Relaxed structures: Fm-3m Pt(111) on Pmn21 Cu2CdSiS4(010)

14 cells of Pt(111) on 2 of Cu2CdSiS4(010), with [2-31] along [100]; the film is strained by +2.9% and −2.4% in the plane and −0.2% along its normal. The learned potential PET-MAD placed the film on the substrate, for up to three pairs of terminations. DFT then relaxed up to 6 Å on each side of the interface, with the rest of the substrate held and the rest of the film rigid, and the same atoms of each slab alone.

The interface (Cd16Cu32Pt84S64Si16), relaxed in r2SCAN+rVV10:
212
Lattice="0 7.5793 0 -12.447 0 0 0 0 50.4" pbc="T T F"
S -11.631 1.709 6.665
S -5.407 1.709 6.665
S -11.627 5.879 6.663
S -5.404 5.879 6.663
Cu -9.551 1.845 7.405
Cu -3.327 1.845 7.405
Cu -9.55 5.731 7.41
Cu -3.327 5.731 7.41
S -8.306 7.578 7.414
S -2.083 7.578 7.414
Si -12.382 0.003 7.684
Si -6.158 0.003 7.684
Cd -12.331 3.796 7.918
Cd -6.108 3.796 7.918
S -8.683 3.788 8.074
S -2.46 3.788 8.074
S -11.865 0.005 9.792
Cd -9.312 0.001 9.823
S -5.641 0.005 9.792
Cd -3.089 0.001 9.823
Si -9.292 3.791 10.13
Si -3.068 3.791 10.13
S -11.422 3.792 10.3
S -5.199 3.792 10.3
Cu -12.436 1.859 10.981
Cu -6.212 1.859 10.981
Cu -12.437 5.728 10.979
Cu -6.214 5.728 10.979
S -8.486 2.068 11.111
S -2.263 2.068 11.111
S -8.487 5.515 11.109
S -2.263 5.515 11.109
S -11.607 1.698 13.132
S -5.383 1.698 13.132
S -11.607 5.881 13.132
S -5.383 5.881 13.132
Cu -9.338 1.911 13.241
Cu -3.114 1.911 13.241
Cu -9.338 5.668 13.241
Cu -3.114 5.668 13.241
S -8.313 0 13.972
S -2.09 0 13.972
Si -12.405 0 14.157
Si -6.181 0 14.157
Cd -12.428 3.79 14.345
Cd -6.205 3.79 14.345
S -8.74 3.79 14.416
S -2.517 3.79 14.416
S -11.852 0 16.226
S -5.629 0 16.226
Cd -9.317 0 16.296
Cd -3.093 0 16.296
Si -9.293 3.79 16.484
Si -3.07 3.79 16.484
S -11.425 3.79 16.67
S -5.202 3.79 16.67
Cu -6.226 1.879 17.401
Cu -0.003 1.879 17.401
Cu -6.226 5.7 17.401
Cu -0.003 5.7 17.401
S -8.495 2.091 17.51
S -2.271 2.091 17.51
S -8.495 5.488 17.51
S -2.271 5.488 17.51
S -11.607 1.698 19.546
S -5.383 1.698 19.546
S -11.607 5.881 19.546
S -5.383 5.881 19.546
Cu -9.338 1.911 19.656
Cu -3.114 1.911 19.656
Cu -9.338 5.668 19.656
Cu -3.114 5.668 19.656
S -8.313 0 20.386
S -2.09 0 20.386
Si -12.405 0 20.572
Si -6.181 0 20.572
Cd -12.428 3.79 20.76
S -8.74 3.79 20.831
Cd -6.205 3.79 20.76
S -2.517 3.79 20.831
S -11.852 0 22.64
S -5.629 0 22.64
Cd -9.317 0 22.711
Cd -3.093 0 22.711
Si -9.293 3.79 22.899
Si -3.07 3.79 22.899
S -11.425 3.79 23.085
S -5.202 3.79 23.085
Cu -6.226 1.879 23.815
Cu -0.003 1.879 23.815
Cu -6.226 5.7 23.815
Cu -0.003 5.7 23.815
S -8.495 2.091 23.925
S -2.271 2.091 23.925
S -8.495 5.488 23.925
S -2.271 5.488 23.925
S -11.574 1.687 25.947
S -5.361 5.821 25.908
S -11.591 5.927 25.948
S -5.358 1.695 25.958
Cu -3.098 1.864 26.062
Cu -9.273 2.063 26.148
Cu -9.298 5.581 26.119
Cu -3.092 5.769 26.054
S -8.29 0.011 26.65
Si -6.171 7.532 26.881
Si -12.439 0.024 26.984
S -2.126 0.028 26.991
Cd -12.377 3.811 27.062
Cd -6.335 3.776 27.134
S -2.481 3.817 27.113
S -8.778 3.844 27.478
Cd -9.326 0.242 28.94
S -5.585 7.275 28.934
S -11.786 7.573 29.053
Si -3.019 3.842 29.159
S -11.4 3.641 29.405
S -5.116 3.592 29.415
Cd -3.195 0.126 29.531
S -8.035 2.093 30.047
Si -9.331 3.85 29.972
S -2.033 5.538 30.048
Cu -12.233 5.594 30.064
S -8.331 5.783 30.132
S -2.042 2.245 30.178
Cu -5.73 1.408 30.34
Cu -12.191 1.783 30.482
Cu -5.992 5.457 30.455
Pt -7.923 1.691 32.306
Pt -9.689 3.826 32.325
Pt -1.722 5.469 32.335
Pt -8.756 6.503 32.29
Pt -3.48 0.079 32.437
Pt -10.573 1.121 32.422
Pt -2.533 2.707 32.388
Pt -6.112 7.181 32.397
Pt -0.759 0.52 32.499
Pt -12.322 3.352 32.498
Pt -4.37 4.99 32.479
Pt -11.421 6.028 32.465
Pt -5.196 2.301 32.574
Pt -6.997 4.346 32.562
Pt -9.043 0.504 34.593
Pt -6.405 1.116 34.708
Pt -1.027 2.162 34.741
Pt -10.82 2.719 34.731
Pt -8.171 3.239 34.726
Pt -2.826 4.314 34.662
Pt -0.178 4.899 34.699
Pt -9.929 5.411 34.71
Pt -7.264 5.993 34.716
Pt -1.944 7.022 34.708
Pt -11.705 0.016 34.77
Pt -3.698 1.645 34.759
Pt -5.495 3.841 34.811
Pt -4.618 6.54 34.758
Pt -9.322 2.121 36.937
Pt -1.321 3.76 36.946
Pt -7.556 7.565 36.93
Pt -4.884 0.525 36.984
Pt -2.2 1.034 36.965
Pt -11.987 1.598 37.001
Pt -6.653 2.679 36.988
Pt -3.975 3.232 36.982
Pt -11.102 4.304 36.969
Pt -8.434 4.837 36.96
Pt -5.777 5.414 37.002
Pt -3.093 5.915 36.957
Pt -0.424 6.455 36.963
Pt -10.195 7.014 36.969
Pt -0.697 0.48 39.199
Pt -10.477 1.021 39.199
Pt -7.81 1.563 39.199
Pt -5.143 2.104 39.199
Pt -2.475 2.646 39.199
Pt -12.255 3.187 39.199
Pt -9.588 3.728 39.199
Pt -6.921 4.27 39.199
Pt -4.254 4.811 39.199
Pt -1.586 5.352 39.199
Pt -11.366 5.894 39.199
Pt -8.699 6.435 39.199
Pt -6.032 6.976 39.199
Pt -3.365 7.518 39.199
Pt -8.984 0.469 41.44
Pt -6.316 1.01 41.44
Pt -3.649 1.551 41.44
Pt -0.982 2.093 41.44
Pt -10.762 2.634 41.44
Pt -8.095 3.175 41.44
Pt -5.427 3.717 41.44
Pt -2.76 4.258 41.44
Pt -0.093 4.8 41.44
Pt -9.873 5.341 41.44
Pt -7.205 5.882 41.44
Pt -4.538 6.424 41.44
Pt -1.871 6.965 41.44
Pt -11.651 7.506 41.44
Pt -4.825 0.466 43.719
Pt -2.158 1.007 43.719
Pt -11.938 1.549 43.719
Pt -9.271 2.09 43.719
Pt -6.603 2.632 43.719
Pt -3.936 3.173 43.719
Pt -1.269 3.714 43.719
Pt -11.049 4.256 43.719
Pt -8.381 4.797 43.719
Pt -5.714 5.338 43.719
Pt -3.047 5.88 43.719
Pt -0.38 6.421 43.719
Pt -10.16 6.963 43.719
Pt -7.492 7.504 43.719

The strained slab of Fm-3m Pt(111) alone (Pt84), relaxed in r2SCAN+rVV10:
84
Lattice="0 7.5793 0 -12.447 0 0 0 0 25.6" pbc="T T F"
Pt -3.461 0.086 7.205
Pt -0.794 0.627 7.205
Pt -10.573 1.169 7.205
Pt -7.906 1.71 7.205
Pt -5.239 2.252 7.205
Pt -2.572 2.793 7.205
Pt -12.351 3.334 7.205
Pt -9.684 3.875 7.205
Pt -7.017 4.417 7.205
Pt -4.35 4.958 7.205
Pt -1.683 5.5 7.205
Pt -11.462 6.041 7.205
Pt -8.795 6.582 7.205
Pt -6.128 7.124 7.205
Pt -11.731 0.046 9.468
Pt -9.064 0.588 9.468
Pt -6.397 1.129 9.468
Pt -3.729 1.67 9.468
Pt -1.062 2.212 9.468
Pt -10.842 2.753 9.468
Pt -8.175 3.295 9.468
Pt -5.508 3.836 9.469
Pt -2.84 4.377 9.469
Pt -0.173 4.919 9.468
Pt -9.953 5.46 9.468
Pt -7.286 6.001 9.468
Pt -4.618 6.543 9.468
Pt -1.951 7.084 9.468
Pt -7.557 0.004 11.694
Pt -4.89 0.546 11.694
Pt -2.223 1.087 11.694
Pt -12.003 1.628 11.694
Pt -9.335 2.17 11.694
Pt -6.668 2.712 11.694
Pt -4.001 3.253 11.694
Pt -1.334 3.794 11.694
Pt -11.114 4.335 11.694
Pt -8.446 4.877 11.694
Pt -5.779 5.418 11.694
Pt -3.112 5.959 11.694
Pt -0.445 6.501 11.694
Pt -10.224 7.042 11.694
Pt -0.703 0.514 13.919
Pt -10.483 1.055 13.919
Pt -7.816 1.596 13.919
Pt -5.149 2.138 13.919
Pt -2.481 2.679 13.919
Pt -12.261 3.22 13.919
Pt -9.594 3.762 13.919
Pt -6.927 4.303 13.919
Pt -4.26 4.845 13.919
Pt -1.592 5.386 13.919
Pt -11.372 5.927 13.919
Pt -8.705 6.469 13.919
Pt -6.038 7.01 13.919
Pt -3.371 7.551 13.919
Pt -8.99 0.502 16.16
Pt -6.322 1.044 16.16
Pt -3.655 1.585 16.16
Pt -0.988 2.126 16.16
Pt -10.768 2.668 16.16
Pt -8.101 3.209 16.16
Pt -5.433 3.75 16.16
Pt -2.766 4.292 16.16
Pt -0.099 4.833 16.16
Pt -9.879 5.375 16.16
Pt -7.211 5.916 16.16
Pt -4.544 6.457 16.16
Pt -1.877 6.999 16.16
Pt -11.657 7.54 16.16
Pt -4.831 0.5 18.44
Pt -2.164 1.041 18.44
Pt -11.944 1.583 18.44
Pt -9.277 2.124 18.44
Pt -6.609 2.665 18.44
Pt -3.942 3.207 18.44
Pt -1.275 3.748 18.44
Pt -11.055 4.289 18.44
Pt -8.387 4.831 18.44
Pt -5.72 5.372 18.44
Pt -3.053 5.913 18.44
Pt -0.386 6.455 18.44
Pt -10.166 6.996 18.44
Pt -7.498 7.538 18.44
